Relaxed surfaces of LuTeBr (Pmmn)

Miller indices refer to the conventional cell with roughly a = 4.1 Å, b = 6.0 Å, c = 8.9 Å. A slab's termination, or an adsorbate's site, needn't be the most stable one. Unless it was free, the lattice is the bulk crystal's, which may come from another functional.

A (001) slab (4 Br, 4 Lu and 4 Te atoms), relaxed in r2SCAN:
12
Lattice="4.1385 0 0 0 6.0008 0 0 0 29.5969" pbc="T T F"
Br 3.104 4.501 7.619
Lu 1.035 4.501 9.456
Te 1.035 1.5 9.609
Te 3.104 4.501 11.657
Lu 3.104 1.5 11.812
Br 1.035 1.5 13.653
Br 3.104 4.501 15.944
Lu 1.035 4.501 17.785
Te 1.035 1.5 17.94
Te 3.104 4.501 19.988
Lu 3.104 1.5 20.14
Br 1.035 1.5 21.978
